Relaxed point defects in BiTaO4 (Pnna)

Each is one defect in a periodic cell, named by the atoms that it adds and removes. Nearby atoms may have rearranged, and its site needn't be the most stable one. Unless it was free, the lattice is the bulk crystal's, which may come from another functional.

Zn in place of one Bi atom (Bi15O64Ta16Zn, charge -1), loosely relaxed in r2SCAN:
96
Lattice="11.3192 0 0 5.6596 0 -9.9692 0 11.8009 0" pbc="T T T"
O 7.658 3.606 -9.945
O 13.312 3.606 -9.93
O 6.503 8.2 -9.927
O 12.166 8.199 -9.914
O 8.858 1.084 -9.47
O 14.609 1.165 -9.513
O 10.861 10.635 -9.505
O 16.616 10.717 -9.459
Zn 7.078 0.001 -9.399
Bi 12.737 0 -8.828
Ta 9.198 2.892 -8.723
Ta 14.905 2.968 -8.721
Ta 10.565 8.829 -8.724
Ta 16.272 8.903 -8.726
Bi 7.075 5.903 -8.595
Bi 12.735 5.904 -8.594
O 8.966 4.73 -7.94
O 14.611 4.757 -7.908
O 10.856 7.042 -7.901
O 5.181 7.066 -7.937
O 10.492 2.275 -7.465
O 13.315 2.31 -7.518
O 7.669 2.35 -7.46
O 12.143 9.492 -7.497
O 14.972 9.514 -7.465
O 4.812 2.338 -7.416
O 6.466 9.442 -7.436
O 9.332 9.451 -7.414
O 11.786 4.734 -7.058
O 6.123 4.759 -7.045
O 8.016 7.033 -7.031
O 13.674 7.059 -7.046
Bi 4.253 5.927 -6.373
Bi 9.889 5.865 -6.371
Ta 12.061 2.945 -6.238
Ta 6.402 2.959 -6.224
Ta 7.752 8.84 -6.221
Ta 13.41 8.858 -6.239
Bi 4.287 0.003 -6.124
Bi 9.869 11.797 -6.127
O 11.775 1.144 -5.44
O 6.121 1.172 -5.386
O 8.036 10.626 -5.382
O 13.702 10.654 -5.434
O 10.461 3.596 -5.056
O 3.698 8.198 -5.055
O 4.817 3.635 -5.009
O 9.342 8.155 -5.007
O 7.631 3.642 -4.926
O 13.301 3.584 -4.948
O 6.537 8.164 -4.896
O 12.183 8.223 -4.927
O 3.301 1.158 -4.581
O 8.937 1.166 -4.574
O 5.216 10.635 -4.568
O 10.849 10.644 -4.576
Bi 12.737 0.001 -3.899
Bi 7.078 0.001 -3.849
Ta 3.585 2.941 -3.742
Ta 9.22 2.96 -3.746
Ta 4.931 8.839 -3.749
Ta 10.567 8.859 -3.745
Bi 7.074 5.905 -3.593
Bi 12.734 5.905 -3.612
O 3.283 4.73 -2.923
O 8.97 4.76 -2.926
O 5.182 7.043 -2.915
O 10.869 7.073 -2.913
O 2.009 2.289 -2.526
O 4.849 2.289 -2.483
O 7.659 2.304 -2.522
O 10.492 2.337 -2.501
O 3.655 9.454 -2.498
O 6.479 9.509 -2.499
O 9.297 9.502 -2.483
O 12.13 9.52 -2.506
O 11.776 4.759 -2.071
O 2.367 7.038 -2.064
O 6.125 4.741 -2.038
O 8.016 7.056 -2.032
Bi 4.226 5.886 -1.373
Bi 9.915 5.911 -1.374
Ta 0.749 2.952 -1.255
Ta 2.082 8.851 -1.257
Ta 6.4 2.943 -1.233
Ta 7.75 8.86 -1.235
Bi 9.941 0.011 -1.053
Bi 4.218 11.782 -1.053
O 0.393 1.231 -0.458
O 2.445 10.566 -0.452
O 6.132 1.15 -0.408
O 8.029 10.646 -0.4
O 4.796 3.53 -0.054
O 9.358 8.263 -0.054
O 10.476 3.638 -0.039
O 3.677 8.155 -0.037

Zn in place of one Bi atom (Bi15O64Ta16Zn, charge +1), loosely relaxed in r2SCAN:
96
Lattice="11.3192 0 0 5.6596 0 -9.9692 0 11.8009 0" pbc="T T T"
O 16.221 3.664 -9.953
O 6.413 7.947 -9.937
O 12.12 8.236 -9.893
O 7.007 10.548 -9.859
O 5.523 10.46 -9.711
O 9.072 1.141 -9.645
O 14.705 1.151 -9.564
O 10.906 10.734 -9.443
Zn 7.278 0.595 -9.051
Ta 9.294 2.942 -8.761
Bi 12.851 11.799 -8.81
Ta 14.947 2.953 -8.735
Ta 16.233 8.704 -8.673
Ta 10.574 8.933 -8.676
Bi 7.037 5.829 -8.577
Bi 12.715 5.951 -8.59
O 10.764 7.043 -7.992
O 8.905 4.65 -7.875
O 14.579 4.712 -7.897
O 5.114 6.951 -7.887
O 7.589 2.047 -7.661
O 13.292 2.289 -7.624
O 14.952 9.509 -7.536
O 4.797 2.266 -7.41
O 10.474 2.296 -7.433
O 6.39 9.329 -7.409
O 12.125 9.491 -7.448
O 9.328 9.457 -7.342
O 11.775 4.739 -7.081
O 6.077 4.663 -7.044
O 7.963 6.997 -6.998
O 13.66 7.039 -7
Bi 9.875 5.901 -6.385
Ta 6.451 2.865 -6.279
Ta 12.111 2.95 -6.273
Bi 4.194 5.78 -6.321
Ta 7.718 8.825 -6.192
Ta 13.417 8.846 -6.194
Bi 4.32 11.78 -6.098
Bi 9.896 11.788 -6.14
O 11.836 1.145 -5.482
O 6.175 1.126 -5.394
O 8.027 10.63 -5.412
O 13.723 10.654 -5.443
O 7.804 3.522 -5.149
O 13.438 3.587 -5.056
O 4.939 3.519 -4.974
O 10.605 3.595 -4.989
O 9.327 8.117 -4.997
O 3.695 8.241 -5.018
O 12.188 8.22 -4.891
O 6.541 8.226 -4.787
O 3.348 1.14 -4.557
O 10.863 10.631 -4.584
O 9.019 1.134 -4.536
O 5.205 10.66 -4.486
Bi 12.752 0 -3.913
Bi 7.153 11.795 -3.85
Ta 3.604 2.926 -3.756
Ta 9.271 2.985 -3.788
Ta 10.531 8.873 -3.736
Bi 12.683 5.928 -3.618
Bi 7.028 6.046 -3.642
Ta 4.845 8.917 -3.647
O 3.307 4.75 -2.96
O 8.937 4.777 -3.014
O 5.147 7.097 -2.875
O 10.855 7.083 -2.904
O 1.977 2.328 -2.6
O 7.627 2.357 -2.644
O 9.225 9.504 -2.52
O 4.806 2.246 -2.391
O 10.443 2.302 -2.431
O 3.499 9.553 -2.447
O 6.379 9.576 -2.379
O 12.058 9.556 -2.435
O 6.093 4.771 -2.085
O 11.752 4.758 -2.085
O 7.969 7.09 -2.058
O 2.307 7.065 -2.032
Bi 4.244 5.834 -1.395
Bi 9.856 5.904 -1.401
Ta 0.76 2.975 -1.279
Ta 6.483 3.01 -1.297
Bi 4.516 0.132 -1.16
Bi 10.035 0.091 -1.169
Ta 1.961 8.77 -1.204
Ta 7.727 8.889 -1.204
O 6.275 1.164 -0.467
O 0.436 1.24 -0.444
O 8.159 10.629 -0.374
O 7.763 3.616 -0.066
O 2.069 3.583 -0.026
O 4.909 3.608 -0.01
O 9.298 8.156 -0.039
O 3.531 8.57 0.001

Zn in place of one Bi atom (Bi15O64Ta16Zn, atomic moments summing to 0.8 μB), loosely relaxed in r2SCAN:
96
Lattice="11.3192 0 0 5.6596 0 -9.9692 0 11.8009 0" pbc="T T T"
O 7.547 3.427 -9.762
O 13.23 3.639 -9.782
O 10.858 10.599 -9.633
O 14.492 1.231 -9.498
O 5.703 0.14 -9.275
O 8.878 0.951 -9.253
Ta 10.56 8.823 -8.819
Zn 7.43 11.226 -8.834
Bi 12.689 11.712 -8.828
Ta 9.187 2.816 -8.653
Ta 4.982 8.734 -8.659
Ta 14.875 2.99 -8.635
Bi 7.091 5.738 -8.55
Bi 12.784 5.886 -8.585
O 9 4.736 -7.97
O 5.192 7.097 -7.884
O 10.872 7.068 -7.941
O 14.643 4.777 -7.837
O 6.573 9.705 -7.715
O 12.171 9.515 -7.625
O 9.319 9.568 -7.561
O 15.051 9.662 -7.532
O 10.553 2.322 -7.429
O 13.382 2.299 -7.364
O 4.838 2.382 -7.361
O 7.781 2.387 -7.238
O 8.039 7.099 -7.179
O 13.763 7.15 -7.159
O 11.843 4.786 -6.957
O 6.225 4.757 -6.917
Bi 9.918 5.933 -6.411
Ta 7.778 8.86 -6.324
Ta 13.394 8.889 -6.307
Bi 4.231 0.031 -6.184
Ta 12.073 2.943 -6.181
Ta 6.356 2.95 -6.163
Bi 9.858 0.057 -6.092
Bi 4.079 5.927 -6.087
O 7.987 10.661 -5.476
O 13.657 10.676 -5.489
O 6.069 1.158 -5.372
O 11.735 1.178 -5.361
O 9.306 8.25 -5.154
O 3.672 8.232 -5.12
O 6.466 8.245 -5.128
O 12.123 8.204 -5.099
O 10.408 3.612 -5.031
O 4.751 3.658 -4.969
O 13.229 3.542 -4.782
O 7.52 3.551 -4.67
O 5.165 10.626 -4.633
O 10.831 10.648 -4.605
O 3.278 1.143 -4.546
O 8.922 1.143 -4.473
Bi 6.986 11.713 -3.904
Bi 12.718 11.757 -3.872
Ta 9.195 2.984 -3.76
Bi 12.869 5.773 -3.768
Ta 4.929 8.832 -3.813
Ta 10.568 8.842 -3.799
Ta 3.599 2.871 -3.667
Bi 7.108 5.836 -3.555
O 5.171 6.99 -3.041
O 10.813 7.052 -3.02
O 3.275 4.647 -2.822
O 8.999 4.707 -2.83
O 12.179 9.46 -2.686
O 3.667 9.449 -2.561
O 6.518 9.426 -2.623
O 9.286 9.469 -2.562
O 4.982 2.262 -2.525
O 10.538 2.263 -2.492
O 2.093 2.184 -2.345
O 7.864 2.143 -2.208
O 2.368 7.003 -2.113
O 6.168 4.698 -2.012
O 11.86 4.658 -1.985
O 8.051 7.018 -1.993
Bi 9.484 0.503 -1.41
Bi 4.231 5.938 -1.399
Bi 9.98 5.979 -1.401
Ta 2.086 8.834 -1.364
Ta 7.773 8.871 -1.27
Ta 0.726 2.93 -1.215
Ta 6.391 2.922 -1.138
Bi 4.126 0.048 -1.036
O 11.515 0.893 -0.586
O 2.422 10.543 -0.538
O 7.959 10.664 -0.468
O 6.076 1.146 -0.354
O 4.723 3.438 -0.066
O 3.647 8.135 -0.102
O 9.364 8.319 -0.054
O 0.745 8.362 -0.077
O 10.455 3.496 -0.011
O 6.478 8.187 -0.04
